Relaxed structures: Fm-3m NaCl(110) on R3c BiFeO3(11-20)

2 cells of NaCl(110) on 1 of BiFeO3(11-20), with [001] along [1-10-1]; the film is strained by +0.9% and +0.1% in the plane and −0.2% along its normal. The learned potential PET-MAD placed the film on the substrate, for up to three pairs of terminations. DFT then relaxed up to 6 Å on each side of the interface, with the rest of the substrate held and the rest of the film rigid, and the same atoms of each slab alone.

The interface (14 Bi, 20 Cl, 14 Fe, 20 Na and 42 O atoms), relaxed in r2SCAN+rVV10:
110
Lattice="5.5861 0 0 0.056 7.88 0 0 0 51.84" pbc="T T F"
O 4.912 6.392 6.744
O 4.063 2.025 6.914
O 0.681 3.94 7.388
Bi 3.659 0.005 7.628
Bi 2.898 3.822 7.86
Fe 0.043 2.312 8.056
Fe 0.363 5.732 8.06
O 0.051 0.487 8.4
O 2.006 5.811 8.991
O 1.801 2.571 9.276
O 4.423 2.894 9.391
O 4.821 5.988 9.605
O 3.378 0.286 10.286
Fe 3.048 6.154 10.618
Bi 5.575 0.065 10.727
Fe 3.067 2.179 10.684
Bi 5.564 4.093 10.86
O 3.353 4.306 11.186
O 4.871 2.115 11.868
O 1.758 6.572 11.985
O 4.549 6.59 12.212
O 2.11 2.106 12.359
O 0.609 4.245 13.099
Bi 2.832 0.027 13.483
Fe 0.333 2.194 13.483
Bi 2.86 3.967 13.483
Fe 0.361 6.134 13.483
O 0.581 0.304 13.867
O 2.138 6.046 14.607
O 4.521 2.65 14.754
O 1.728 2.65 14.991
O 4.931 6.046 15.138
O 3.374 0.304 15.878
Bi 0.039 0.027 16.262
Fe 3.126 2.194 16.262
Bi 0.067 3.967 16.262
Fe 3.154 6.134 16.262
O 3.402 4.245 16.646
O 4.903 2.106 17.386
O 1.756 6.59 17.533
O 4.549 6.59 17.77
O 2.11 2.106 17.917
O 0.609 4.245 18.657
Bi 2.832 0.027 19.041
Fe 0.333 2.194 19.041
Bi 2.86 3.967 19.041
Fe 0.361 6.134 19.041
O 0.581 0.304 19.425
O 2.138 6.046 20.165
O 4.512 2.613 20.278
O 1.748 2.617 20.553
O 4.894 6.046 20.647
O 3.394 0.313 21.412
Bi 5.583 0.102 21.713
Bi 0.061 4.037 21.738
Fe 3.162 6.111 21.848
Fe 3.119 2.254 21.856
O 3.463 4.229 22.16
O 4.926 2.011 22.841
O 4.612 6.67 23.223
O 1.961 6.509 23.339
O 2.171 1.995 23.562
O 0.281 4.224 24.02
Fe 0.399 2.153 24.418
Fe 0.372 6.225 24.463
Bi 2.875 0.202 24.601
O 0.724 0.266 25.008
Bi 3.763 4.217 24.988
O 4.78 2.551 25.79
O 4.922 5.752 25.952
Na 5.501 7.821 27.279
Cl 2.669 0.028 27.493
Cl 2.567 4.017 27.516
Na 5.476 4.009 27.608
Na 2.707 1.981 29.407
Cl 5.493 1.965 29.392
Na 2.734 5.982 29.448
Cl 5.521 5.977 29.462
Cl 2.689 0.046 31.393
Na 5.483 0.048 31.385
Cl 2.719 3.968 31.363
Na 5.513 3.963 31.374
Na 2.703 2.007 33.347
Cl 5.496 2.007 33.347
Na 2.731 5.947 33.347
Cl 5.524 5.947 33.347
Cl 2.689 0.037 35.305
Na 5.482 0.037 35.305
Cl 2.717 3.977 35.305
Na 5.51 3.977 35.305
Na 2.703 2.007 37.264
Cl 5.496 2.007 37.264
Na 2.731 5.947 37.264
Cl 5.524 5.947 37.264
Cl 2.689 0.037 39.222
Na 5.482 0.037 39.222
Cl 2.717 3.977 39.222
Na 5.51 3.977 39.222
Na 2.701 2.007 41.15
Na 2.729 5.947 41.15
Cl 5.497 2.006 41.196
Cl 5.525 5.946 41.196
Cl 2.691 0.037 43.117
Cl 2.719 3.977 43.117
Na 5.488 0.039 43.211
Na 5.516 3.979 43.211
Na 2.704 2.005 44.921
Na 2.732 5.945 44.921
Cl 5.499 2.007 45.118
Cl 5.527 5.947 45.118

The strained slab of Fm-3m NaCl(110) alone (20 Cl and 20 Na atoms), relaxed in r2SCAN+rVV10:
40
Lattice="5.5861 0 0 0.056 7.88 0 0 0 30.72" pbc="T T F"
Cl 2.739 0.299 6.524
Cl 2.772 4.24 6.523
Na 5.529 0.295 6.716
Na 5.562 4.24 6.713
Na 2.76 2.27 8.426
Na 2.786 6.209 8.431
Cl 5.549 2.272 8.523
Cl 5.577 6.21 8.529
Cl 2.744 0.303 10.456
Na 5.538 0.31 10.499
Cl 2.768 4.241 10.453
Na 5.563 4.244 10.492
Na 2.756 2.277 12.425
Cl 5.549 2.277 12.425
Na 2.784 6.217 12.425
Cl 5.577 6.217 12.425
Cl 2.742 0.307 14.384
Na 5.535 0.307 14.384
Cl 2.77 4.247 14.384
Na 5.563 4.247 14.384
Na 2.756 2.277 16.342
Cl 5.549 2.277 16.342
Na 2.784 6.217 16.342
Cl 5.577 6.217 16.342
Cl 2.742 0.307 18.3
Na 5.535 0.307 18.3
Cl 2.77 4.247 18.3
Na 5.563 4.247 18.3
Na 2.753 2.277 20.228
Na 2.781 6.217 20.228
Cl 5.55 2.276 20.274
Cl 5.577 6.216 20.274
Cl 2.744 0.307 22.196
Cl 2.772 4.247 22.196
Na 5.54 0.309 22.289
Na 5.568 4.249 22.289
Na 2.757 2.275 24
Na 2.785 6.215 24
Cl 5.552 2.277 24.197
Cl 5.58 6.217 24.197

The interface (14 Bi, 20 Cl, 14 Fe, 20 Na and 42 O atoms), relaxed in r2SCAN+rVV10:
110
Lattice="5.5861 0 0 0.056 7.88 0 0 0 51.84" pbc="T T F"
O 1.236 6.651 6.689
O 1.953 2.045 7.045
Bi 2.511 0.028 7.689
O 0.556 4.12 7.692
Bi 2.807 3.88 7.943
Fe 0.474 5.918 8.181
Fe 0.45 2.299 8.305
O 0.591 0.458 8.616
O 2.131 5.901 9.188
O 4.46 2.699 9.285
O 1.821 2.822 9.612
O 4.902 6.094 9.626
O 3.373 0.312 10.45
Bi 0.006 0.077 10.831
Fe 3.163 2.195 10.812
Fe 3.128 6.19 10.773
Bi 5.613 4.102 10.911
O 3.432 4.306 11.229
O 4.884 2.174 11.934
O 1.757 6.551 12.096
O 4.549 6.59 12.296
O 2.11 2.106 12.443
O 0.609 4.245 13.183
Bi 2.832 0.027 13.567
Fe 0.333 2.194 13.567
Bi 2.86 3.967 13.567
Fe 0.361 6.134 13.567
O 0.581 0.304 13.951
O 2.138 6.046 14.691
O 4.521 2.65 14.838
O 1.728 2.65 15.075
O 4.931 6.046 15.222
O 3.374 0.304 15.962
Bi 0.039 0.027 16.346
Fe 3.126 2.194 16.346
Bi 0.067 3.967 16.346
Fe 3.154 6.134 16.346
O 3.402 4.245 16.73
O 4.903 2.106 17.47
O 1.756 6.59 17.617
O 4.549 6.59 17.854
O 2.11 2.106 18.001
O 0.609 4.245 18.741
Bi 2.832 0.027 19.125
Fe 0.333 2.194 19.125
Bi 2.86 3.967 19.125
Fe 0.361 6.134 19.125
O 0.581 0.304 19.509
O 2.138 6.046 20.249
O 4.512 2.575 20.38
O 1.727 2.631 20.62
O 4.928 6.09 20.787
O 3.38 0.317 21.471
Bi 5.572 0.147 21.78
Fe 3.093 2.227 21.934
Bi 5.605 3.988 21.879
Fe 3.16 6.126 21.892
O 3.389 4.247 22.232
O 4.864 2.12 23.05
O 1.749 6.699 23.091
O 2.085 1.914 23.518
O 4.451 6.619 23.463
O 0.6 4.303 24.096
Fe 0.438 6.218 24.433
Fe 0.476 2.086 24.546
Bi 2.859 7.823 24.756
Bi 2.677 4.022 24.983
O 0.531 0.254 25.103
O 1.937 5.948 25.693
O 1.345 2.802 26.084
Cl 3.638 0.646 27.516
Na 0.821 0.87 27.465
Cl 3.908 4.483 27.546
Na 1.014 4.552 27.644
Cl 0.926 6.605 29.414
Na 3.715 6.555 29.421
Na 3.692 2.578 29.505
Cl 0.906 2.617 29.57
Na 0.889 0.628 31.445
Cl 3.682 0.622 31.438
Na 0.902 4.617 31.439
Cl 3.696 4.6 31.419
Cl 0.895 2.615 33.403
Na 3.688 2.615 33.403
Cl 0.923 6.555 33.403
Na 3.716 6.555 33.403
Na 0.881 0.646 35.361
Cl 3.674 0.646 35.361
Na 0.909 4.585 35.361
Cl 3.702 4.585 35.361
Cl 0.895 2.615 37.32
Na 3.688 2.615 37.32
Cl 0.923 6.555 37.32
Na 3.716 6.555 37.32
Na 0.881 0.646 39.278
Cl 3.674 0.646 39.278
Na 0.909 4.585 39.278
Cl 3.702 4.585 39.278
Na 3.686 2.616 41.206
Na 3.714 6.556 41.206
Cl 0.896 2.615 41.252
Cl 0.924 6.555 41.252
Cl 3.676 0.646 43.174
Cl 3.704 4.586 43.174
Na 0.887 0.648 43.267
Na 0.915 4.588 43.267
Na 3.689 2.614 44.977
Na 3.717 6.554 44.977
Cl 0.898 2.616 45.174
Cl 0.926 6.556 45.174

The interface (14 Bi, 20 Cl, 14 Fe, 20 Na and 42 O atoms), relaxed in r2SCAN+rVV10:
110
Lattice="5.5861 0 0 0.056 7.88 0 0 0 51.84" pbc="T T F"
O 1.522 2.334 6.724
O 3.666 6.381 6.882
O 0.535 4.787 7.198
Bi 2.455 4.112 7.57
Fe 5.257 6.23 7.784
Bi 2.62 0.006 8.013
O 0.269 0.144 8.004
Fe 0.297 2.053 8.01
O 4.515 2.692 9.049
O 2.014 6.145 9.147
O 1.663 2.656 9.373
O 4.798 6.052 9.612
O 3.372 0.372 10.25
Fe 3.112 2.246 10.601
Bi 0.065 3.957 10.628
Fe 3.115 6.069 10.655
Bi 0.062 7.845 10.668
O 3.373 4.194 11.018
O 4.91 2.113 11.749
O 1.757 6.564 11.95
O 4.549 6.59 12.132
O 2.11 2.106 12.278
O 0.609 4.245 13.019
Bi 2.832 0.027 13.403
Fe 0.333 2.194 13.403
Bi 2.86 3.967 13.403
Fe 0.361 6.134 13.403
O 0.581 0.304 13.787
O 2.138 6.046 14.527
O 4.521 2.65 14.674
O 1.728 2.65 14.911
O 4.931 6.046 15.057
O 3.374 0.304 15.798
Bi 0.039 0.027 16.182
Fe 3.126 2.194 16.182
Bi 0.067 3.967 16.182
Fe 3.154 6.134 16.182
O 3.402 4.245 16.566
O 4.903 2.106 17.306
O 1.756 6.59 17.453
O 4.549 6.59 17.69
O 2.11 2.106 17.837
O 0.609 4.245 18.577
Bi 2.832 0.027 18.961
Fe 0.333 2.194 18.961
Bi 2.86 3.967 18.961
Fe 0.361 6.134 18.961
O 0.581 0.304 19.345
O 2.138 6.046 20.085
O 4.516 2.691 20.231
O 1.702 2.683 20.47
O 4.898 5.981 20.597
O 3.304 0.321 21.288
Bi 5.534 4.002 21.649
Bi 5.491 0.037 21.688
Fe 3.036 2.202 21.796
Fe 3.013 6.114 21.859
O 3.364 4.214 22.177
O 4.819 2.054 22.81
O 1.535 6.394 22.991
O 4.357 6.694 23.204
O 1.957 2.029 23.416
Fe 0.183 6.092 24.243
Fe 5.571 2.365 24.516
O 0.134 4.269 24.665
Bi 2.665 3.647 24.851
Bi 2.477 0.381 25.054
O 0.538 7.432 25.438
O 4.026 2.139 25.533
O 1.369 2.143 25.854
Na 5.595 4.107 27.326
Na 5.586 0.465 27.439
Cl 2.81 4.451 27.546
Cl 2.861 0.179 27.757
Na 2.76 2.33 29.408
Cl 5.559 2.324 29.419
Cl 5.6 6.188 29.397
Na 2.792 6.19 29.6
Cl 2.742 0.336 31.43
Na 5.534 0.305 31.373
Cl 2.775 4.223 31.436
Na 5.567 4.259 31.401
Na 2.756 2.28 33.379
Cl 5.549 2.28 33.379
Na 2.784 6.22 33.379
Cl 5.577 6.22 33.379
Cl 2.742 0.31 35.337
Na 5.535 0.31 35.337
Cl 2.77 4.25 35.337
Na 5.563 4.25 35.337
Na 2.756 2.28 37.296
Cl 5.549 2.28 37.296
Na 2.784 6.22 37.296
Cl 5.577 6.22 37.296
Cl 2.742 0.31 39.254
Na 5.535 0.31 39.254
Cl 2.77 4.25 39.254
Na 5.563 4.25 39.254
Na 2.754 2.28 41.182
Cl 5.55 2.279 41.228
Na 2.782 6.221 41.182
Cl 5.578 6.219 41.228
Cl 2.744 0.311 43.15
Cl 2.772 4.251 43.15
Na 5.541 0.313 43.243
Na 5.569 4.253 43.243
Na 2.757 2.278 44.953
Na 2.785 6.218 44.953
Cl 5.553 2.28 45.15
Cl 5.581 6.22 45.15
